Relaxed structures: Ge0.875Sn0.125/Si0.6875Ge0.21875Sn0.09375 on Ge0.9Sn0.1(001)

Each layer is strained to the substrate's lattice, and an alloy is one quasirandom cell.

Bulk Si0.6875Ge0.21875Sn0.09375, strained in its (001) plane (7 Ge, 22 Si and 3 Sn atoms), relaxed in r2SCAN+rVV10:
32
Lattice="8.1162 0 0 0 8.1162 0 0 0 10.9016" pbc="T T T"
Si 0.045 0.015 0.621
Si 0.044 4.041 0.631
Si 4.017 0.136 0.722
Si 4.02 3.922 0.733
Ge 6.095 0.125 1.935
Ge 6.112 3.925 1.983
Si 2.013 4.06 2.043
Si 2.029 8.115 2.007
Ge 1.991 2.004 3.368
Si 6.116 1.994 3.414
Si 2.047 6.116 3.362
Sn 6.07 6.109 3.417
Si 8.101 1.906 4.693
Ge 4.063 1.997 4.775
Si 3.923 6.117 4.845
Si 0.138 6.215 4.759
Si 0.05 0.033 6.12
Sn 0.039 4.029 6.108
Ge 4.005 4.073 6.182
Si 4.008 8.1 6.174
Si 2.008 0.035 7.502
Ge 6.109 0.006 7.481
Si 2.085 4.032 7.617
Ge 6.025 4.053 7.592
Si 1.926 6.107 8.798
Si 6.194 6.105 8.849
Si 2.04 2.014 8.883
Si 6.076 2.013 8.927
Si 0.033 2.027 10.199
Si 4.024 2.013 10.223
Si 0.014 6.089 10.214
Sn 4.05 6.102 10.25

A superlattice of the two layers (54 Ge, 33 Si and 9 Sn atoms), relaxed in r2SCAN:
96
Lattice="8.1162 0 0 0 8.1162 0 0 0 33.7135" pbc="T T T"
Ge 0.011 4.082 0.697
Ge 4.043 4.071 0.728
Ge 0.023 8.092 0.706
Ge 4.035 8.101 0.741
Ge 2.012 4.059 2.113
Ge 6.101 4.09 2.127
Ge 6.104 8.079 2.125
Ge 2.013 8.111 2.157
Ge 6.175 2.026 3.496
Ge 1.945 2.052 3.481
Ge 2.036 6.057 3.559
Ge 6.081 6.085 3.602
Ge 0.032 2.046 4.973
Sn 4.033 2.042 4.985
Ge 0.022 6.067 4.977
Ge 4.036 6.059 5.029
Ge 0.098 8.107 6.344
Ge 0.019 4.066 6.431
Ge 4.048 4.118 6.547
Ge 3.942 8.037 6.461
Sn 6.114 0.053 7.853
Ge 6.126 4.027 7.868
Ge 1.999 4.087 7.939
Ge 1.985 8.083 7.926
Ge 1.947 2.026 9.308
Ge 6.182 2.126 9.38
Ge 2.008 6.086 9.422
Sn 6.088 6.014 9.509
Ge 0.026 2.05 10.851
Sn 4.045 2.047 10.863
Ge 0.101 6.078 10.94
Ge 3.945 6.074 10.967
Ge 0.018 0 12.294
Ge 0.043 4.066 12.316
Ge 4.018 4.125 12.436
Ge 4.044 8.052 12.405
Ge 6.129 4.087 13.745
Ge 1.988 4.076 13.803
Ge 1.993 8.098 13.772
Ge 6.126 8.086 13.757
Ge 1.932 2.025 15.114
Ge 6.186 2.035 15.126
Ge 2 6.088 15.235
Ge 6.118 6.078 15.22
Ge 0.03 2.029 16.626
Sn 4.034 2.041 16.596
Ge 4.062 6.073 16.632
Ge 8.114 6.084 16.678
Si 0.035 0.009 18.003
Si 0.037 4.045 18.021
Si 4.023 8.035 18.02
Si 4.025 4.135 18.083
Ge 6.075 0.078 19.288
Si 2.043 8.066 19.346
Ge 6.102 3.966 19.353
Si 2.019 4.106 19.404
Ge 2.033 1.999 20.68
Si 6.083 1.989 20.736
Si 2.028 6.118 20.763
Sn 6.093 6.112 20.833
Si 8.105 1.901 21.997
Ge 4.064 1.995 22.143
Si 3.923 6.117 22.224
Si 0.145 6.215 22.178
Si 0.052 0.057 23.485
Sn 0.041 4.001 23.479
Si 4.008 8.102 23.547
Ge 4.004 4.071 23.559
Si 2.008 0.044 24.873
Ge 6.11 0.015 24.853
Si 2.087 4.023 25
Ge 6.025 4.045 24.975
Si 1.927 6.113 26.17
Si 6.194 6.112 26.226
Si 2.045 2.007 26.268
Si 6.072 2.006 26.317
Si 0.036 2.023 27.578
Si 4.022 1.999 27.619
Si 0.017 6.094 27.589
Sn 4.048 6.117 27.642
Si 0.049 0.017 28.91
Si 0.048 4.041 28.898
Si 4.016 3.918 29.005
Si 4.015 0.143 29.059
Ge 6.115 3.921 30.236
Si 2.002 0.002 30.339
Ge 6.124 0.135 30.254
Si 2.01 4.054 30.316
Ge 1.964 2.033 31.694
Si 6.149 2.03 31.717
Si 2.03 6.083 31.658
Sn 6.076 6.085 31.684
Ge 4.08 2.027 33.03
Si 8.095 2.032 33.09
Si 0.118 6.086 33.061
Si 3.931 6.087 33.098
